Relaxed structures from a DFT study of Mg in place of Al paired with Hf in place of Al at the 180° domain wall on (10-10) in wurtzite AlN

They can include metastable forms and reference structures, such as a clean host or a free molecule. Learned potentials proposed many of the starting structures, and made any amorphous part.

The defect with the wall at one place (Al106HfMgN108), relaxed in r2SCAN+rVV10:
216
Lattice="9.9454 0 0 0 9.3111 0 -0.0006 1.5534 24.2525" pbc="T T T"
N 2.727 2.24 0.942
Al 4.645 2.241 0.944
N 7.698 2.24 0.943
Al 9.617 2.24 0.943
N 2.727 5.344 0.942
Al 4.645 5.345 0.943
N 7.698 5.344 0.942
Al 9.617 5.345 0.942
N 2.727 8.449 0.941
Al 4.646 8.449 0.943
N 7.698 8.449 0.942
Al 9.617 8.449 0.941
N 0.256 0.688 1.81
Al 2.143 0.689 1.797
N 5.229 0.689 1.813
Al 7.115 0.689 1.798
N 0.256 3.793 1.808
Al 2.143 3.792 1.796
N 5.228 3.793 1.813
Al 7.115 3.793 1.797
N 0.257 6.897 1.805
Al 2.143 6.897 1.794
N 5.229 6.897 1.811
Al 7.115 6.897 1.796
N 2.734 0.688 3.598
Al 4.628 0.688 3.6
N 7.706 0.688 3.599
Al 9.6 0.687 3.595
N 2.734 3.792 3.597
Al 4.628 3.792 3.599
N 7.706 3.792 3.598
Al 9.6 3.792 3.593
N 2.735 6.896 3.594
Al 4.628 6.896 3.598
N 7.705 6.896 3.596
Al 9.599 6.896 3.587
N 0.247 2.24 4.481
Al 2.145 2.24 4.482
N 5.219 2.24 4.493
Al 7.117 2.24 4.484
N 0.247 5.347 4.476
Al 2.146 5.345 4.479
N 5.219 5.344 4.49
Al 7.116 5.344 4.482
N 0.247 8.443 4.479
Al 2.146 8.445 4.481
N 5.219 8.447 4.491
Al 7.116 8.446 4.484
N 2.73 2.239 6.28
Al 4.627 2.239 6.279
N 7.705 2.239 6.281
Al 9.602 2.239 6.263
N 2.734 5.346 6.273
Al 4.629 5.346 6.277
N 7.702 5.345 6.278
Al 9.598 5.351 6.255
N 2.733 8.443 6.276
Al 4.629 8.444 6.278
N 7.703 8.444 6.28
Al 9.6 8.435 6.26
N 0.245 0.675 7.138
N 0.245 3.803 7.138
Al 2.143 0.682 7.16
N 5.218 0.687 7.175
Al 7.112 0.685 7.165
Al 2.143 3.798 7.159
N 5.217 3.793 7.174
Al 7.111 3.793 7.164
N 0.244 6.889 7.165
Al 2.143 6.893 7.169
N 5.216 6.894 7.178
Al 7.112 6.894 7.173
Al 9.6 0.653 8.909
Al 9.595 3.82 8.906
N 2.735 0.673 8.954
Al 4.627 0.674 8.963
N 7.701 0.69 8.967
N 2.735 3.808 8.952
Al 4.626 3.805 8.962
N 7.698 3.788 8.966
N 2.727 6.892 8.963
Al 4.627 6.895 8.97
N 7.704 6.892 8.966
Al 9.6 6.886 8.953
N 0.289 2.242 9.703
Al 2.19 2.241 9.814
Al 7.063 2.238 9.832
N 0.237 8.435 9.838
N 5.18 2.24 9.862
N 0.236 5.333 9.867
Al 2.139 5.347 9.864
N 5.218 5.345 9.868
Al 7.109 5.346 9.861
Al 2.138 8.441 9.86
N 5.221 8.445 9.864
Al 7.111 8.443 9.861
N 2.68 2.256 11.647
N 2.741 5.363 11.65
N 2.751 8.432 11.638
Al 9.597 8.407 11.647
Al 4.599 2.241 11.674
N 7.608 2.243 11.658
Hf 9.656 2.259 11.657
N 7.705 5.339 11.656
Al 4.62 5.362 11.668
Al 9.594 5.393 11.678
Al 4.626 8.437 11.667
N 7.706 8.451 11.655
N 5.153 3.799 12.546
N 0.236 6.904 12.543
Al 2.154 6.906 12.542
N 5.213 6.898 12.538
Al 7.126 6.898 12.545
N 0.319 9.899 12.471
N 5.174 9.998 12.538
Al 2.224 3.835 12.579
Al 7.061 3.822 12.551
N 0.297 3.923 12.618
Al 2.215 9.966 12.566
Al 7.076 9.972 12.559
N 2.297 3.802 14.44
Al 5.288 3.804 14.447
N 7.2 3.81 14.405
Al 0.332 6.905 14.448
N 2.261 6.899 14.41
Al 5.314 6.897 14.432
N 7.221 6.892 14.408
N 2.415 10.005 14.39
Al 5.261 10.002 14.441
N 7.215 10.004 14.418
Al 0.379 3.83 14.504
Mg 0.325 9.987 14.491
Al 2.858 2.234 15.297
N 4.745 2.257 15.316
Al 7.806 2.262 15.291
Al 7.817 5.35 15.286
Al 2.845 5.365 15.305
N 4.725 5.358 15.306
N 9.702 5.363 15.316
N 4.742 8.433 15.31
Al 7.809 8.439 15.301
Al 2.85 8.453 15.286
N 9.659 2.36 15.35
N 9.652 8.34 15.377
N 2.243 2.246 17.088
Al 5.327 2.247 17.105
N 7.213 2.248 17.095
Al 0.338 2.261 17.097
N 7.221 5.35 17.084
Al 0.342 5.359 17.112
N 2.242 5.353 17.093
Al 5.327 5.352 17.099
Al 0.341 8.434 17.104
N 2.246 8.45 17.086
Al 5.322 8.45 17.102
N 7.206 8.452 17.1
Al 2.83 3.797 17.98
N 4.729 3.801 17.986
Al 7.811 3.798 17.981
N 9.706 3.809 18.009
Al 2.831 6.904 17.985
N 4.729 6.898 17.99
Al 7.809 6.903 17.984
N 9.703 6.894 18.021
Al 2.826 10.004 17.976
N 4.725 10.005 17.984
Al 7.808 10.004 17.977
N 9.705 10.006 17.985
Al 0.348 3.8 19.786
N 2.247 3.798 19.777
Al 5.319 3.798 19.775
N 7.216 3.798 19.776
Al 0.348 6.898 19.793
N 2.247 6.9 19.781
Al 5.319 6.9 19.777
N 7.216 6.899 19.779
Al 0.345 10.005 19.773
N 2.244 10.004 19.775
Al 5.319 10.004 19.772
N 7.217 10.005 19.774
Al 2.838 2.244 20.657
N 4.732 2.245 20.667
Al 7.811 2.245 20.657
N 9.705 2.245 20.672
Al 2.839 5.348 20.661
N 4.732 5.348 20.671
Al 7.811 5.348 20.662
N 9.705 5.348 20.684
Al 2.838 8.454 20.659
N 4.732 8.453 20.669
Al 7.81 8.453 20.658
N 9.704 8.455 20.674
Al 0.353 2.244 22.461
N 2.24 2.244 22.454
Al 5.326 2.244 22.459
N 7.212 2.244 22.454
Al 0.354 5.347 22.469
N 2.24 5.347 22.457
Al 5.326 5.347 22.462
N 7.212 5.347 22.457
Al 0.353 8.453 22.463
N 2.24 8.452 22.456
Al 5.326 8.452 22.46
N 7.212 8.451 22.455
Al 2.825 3.795 23.315
N 4.744 3.795 23.325
Al 7.797 3.795 23.315
N 9.716 3.794 23.327
Al 2.825 6.9 23.315
N 4.744 6.9 23.324
Al 7.797 6.9 23.314
N 9.716 6.901 23.326
Al 2.825 10.004 23.314
N 4.744 10.004 23.324
Al 7.796 10.004 23.314
N 9.715 10.004 23.325

The defect with the wall at one place (Al106HfMgN108), relaxed in r2SCAN+rVV10:
216
Lattice="9.9454 0 0 0 9.3111 0 -0.0006 1.5534 24.2525" pbc="T T T"
N 2.73 2.241 0.944
Al 4.649 2.241 0.945
N 7.701 2.24 0.942
Al 9.62 2.24 0.944
N 2.73 5.344 0.943
Al 4.649 5.345 0.944
N 7.701 5.344 0.941
Al 9.62 5.345 0.942
N 2.73 8.449 0.942
Al 4.649 8.449 0.944
N 7.701 8.449 0.94
Al 9.62 8.449 0.941
N 0.259 0.689 1.81
Al 2.146 0.689 1.797
N 5.231 0.689 1.814
Al 7.118 0.689 1.797
N 0.259 3.793 1.809
Al 2.146 3.793 1.796
N 5.231 3.793 1.813
Al 7.118 3.793 1.796
N 0.259 6.897 1.806
Al 2.146 6.897 1.794
N 5.231 6.897 1.812
Al 7.117 6.897 1.795
N 2.734 0.688 3.599
Al 4.628 0.688 3.6
N 7.706 0.688 3.599
Al 9.601 0.687 3.595
N 2.734 3.792 3.598
Al 4.628 3.792 3.6
N 7.706 3.792 3.598
Al 9.601 3.792 3.593
N 2.735 6.896 3.594
Al 4.628 6.896 3.598
N 7.706 6.896 3.596
Al 9.6 6.896 3.588
N 0.247 2.24 4.482
Al 2.145 2.24 4.483
N 5.218 2.24 4.493
Al 7.116 2.24 4.484
N 0.247 5.347 4.477
Al 2.145 5.345 4.48
N 5.219 5.344 4.49
Al 7.115 5.344 4.482
N 0.247 8.443 4.48
Al 2.145 8.445 4.481
N 5.219 8.447 4.492
Al 7.116 8.446 4.484
N 2.728 2.239 6.281
Al 4.625 2.239 6.279
N 7.702 2.239 6.281
Al 9.599 2.238 6.264
N 2.731 5.346 6.274
Al 4.626 5.346 6.276
N 7.7 5.345 6.278
Al 9.596 5.351 6.256
N 2.731 8.443 6.277
Al 4.626 8.444 6.278
N 7.701 8.444 6.28
Al 9.597 8.436 6.26
N 0.242 0.675 7.141
N 0.242 3.803 7.141
Al 2.14 0.681 7.162
N 5.214 0.687 7.175
Al 7.109 0.685 7.165
Al 2.14 3.797 7.16
N 5.214 3.793 7.174
Al 7.108 3.793 7.164
N 0.241 6.89 7.167
Al 2.14 6.893 7.17
N 5.213 6.894 7.178
Al 7.109 6.893 7.173
Al 9.593 0.653 8.91
Al 9.589 3.82 8.908
N 2.729 0.673 8.956
Al 4.62 0.674 8.961
N 7.695 0.69 8.965
N 2.73 3.807 8.953
Al 4.621 3.806 8.96
N 7.693 3.789 8.965
N 2.722 6.893 8.964
Al 4.621 6.894 8.967
N 7.699 6.891 8.966
Al 9.594 6.886 8.954
N 0.283 2.241 9.708
Al 2.185 2.241 9.819
Al 7.059 2.239 9.835
N 0.231 8.436 9.845
N 5.173 2.241 9.859
N 0.232 5.333 9.869
Al 2.137 5.347 9.867
N 5.213 5.345 9.868
Al 7.107 5.345 9.867
Al 2.133 8.44 9.865
N 5.214 8.444 9.862
Al 7.107 8.443 9.864
N 2.738 8.429 11.645
Al 4.596 2.247 11.666
N 7.596 2.24 11.655
Hf 9.648 2.25 11.659
N 2.665 2.258 11.654
N 7.694 5.34 11.661
N 2.731 5.361 11.652
Al 4.622 5.36 11.665
Al 9.591 5.392 11.674
Al 4.621 8.434 11.658
Al 9.59 8.408 11.65
N 7.688 8.452 11.655
N 0.324 9.896 12.503
N 5.149 10 12.55
Al 2.187 3.839 12.595
N 5.175 3.799 12.565
Al 7.058 3.819 12.581
N 0.29 3.917 12.644
N 0.237 6.901 12.569
Al 2.133 6.902 12.569
N 5.218 6.898 12.563
Al 7.107 6.901 12.568
Al 2.189 9.964 12.576
Al 7.039 9.973 12.582
N 7.697 3.801 14.347
N 2.742 6.892 14.348
N 7.702 6.901 14.349
N 7.575 10.004 14.339
N 2.75 3.812 14.372
Al 4.62 3.804 14.394
Al 9.59 3.831 14.447
Al 4.621 6.897 14.375
Al 9.597 6.905 14.397
N 2.731 10.003 14.372
Al 4.624 10.003 14.391
Mg 9.597 9.98 14.44
Al 7.11 2.239 15.225
Al 2.144 2.259 15.247
N 5.186 2.256 15.246
Al 2.14 5.358 15.242
N 5.216 5.353 15.239
Al 7.129 5.357 15.234
N 5.184 8.439 15.246
Al 7.109 8.456 15.227
N 0.269 2.353 15.291
N 0.224 5.369 15.266
N 0.277 8.337 15.316
Al 2.146 8.436 15.252
N 2.281 2.244 17.129
Al 5.307 2.249 17.122
N 7.228 2.249 17.105
Al 0.353 2.261 17.131
Al 0.337 5.358 17.138
N 2.26 5.352 17.117
Al 5.318 5.35 17.121
N 7.238 5.35 17.108
Al 0.359 8.435 17.142
Al 5.303 8.45 17.122
N 2.289 8.454 17.136
N 7.224 8.45 17.107
Al 2.846 3.8 17.978
N 4.734 3.803 17.99
Al 7.819 3.796 17.972
N 9.703 3.806 18.008
Al 2.849 6.899 17.984
N 4.735 6.895 17.993
Al 7.818 6.905 17.974
N 9.701 6.897 18.021
Al 2.854 10.006 17.984
N 4.74 10.006 17.991
Al 7.82 10.004 17.961
N 9.708 10.006 17.988
Al 0.358 3.8 19.789
N 2.255 3.799 19.78
Al 5.331 3.798 19.78
N 7.225 3.797 19.773
Al 0.358 6.898 19.796
N 2.255 6.898 19.784
Al 5.332 6.9 19.782
N 7.225 6.9 19.775
Al 0.357 10.005 19.779
N 2.253 10.005 19.782
Al 5.335 10.005 19.779
N 7.23 10.005 19.769
Al 2.845 2.245 20.659
N 4.741 2.245 20.668
Al 7.818 2.245 20.654
N 9.713 2.245 20.671
Al 2.846 5.348 20.663
N 4.74 5.348 20.672
Al 7.817 5.348 20.657
N 9.711 5.348 20.682
Al 2.845 8.453 20.66
N 4.741 8.453 20.668
Al 7.818 8.453 20.655
N 9.713 8.455 20.674
Al 0.359 2.244 22.462
N 2.246 2.245 22.456
Al 5.332 2.244 22.461
N 7.218 2.244 22.452
Al 0.359 5.347 22.469
N 2.246 5.347 22.459
Al 5.332 5.348 22.463
N 7.218 5.347 22.455
Al 0.359 8.453 22.464
N 2.246 8.451 22.457
Al 5.332 8.452 22.461
N 7.218 8.452 22.452
Al 2.83 3.795 23.317
N 4.75 3.795 23.326
Al 7.802 3.795 23.314
N 9.721 3.794 23.327
Al 2.83 6.9 23.316
N 4.75 6.9 23.325
Al 7.802 6.9 23.313
N 9.721 6.901 23.325
Al 2.83 10.004 23.314
N 4.75 10.004 23.324
Al 7.802 10.004 23.312
N 9.721 10.004 23.325
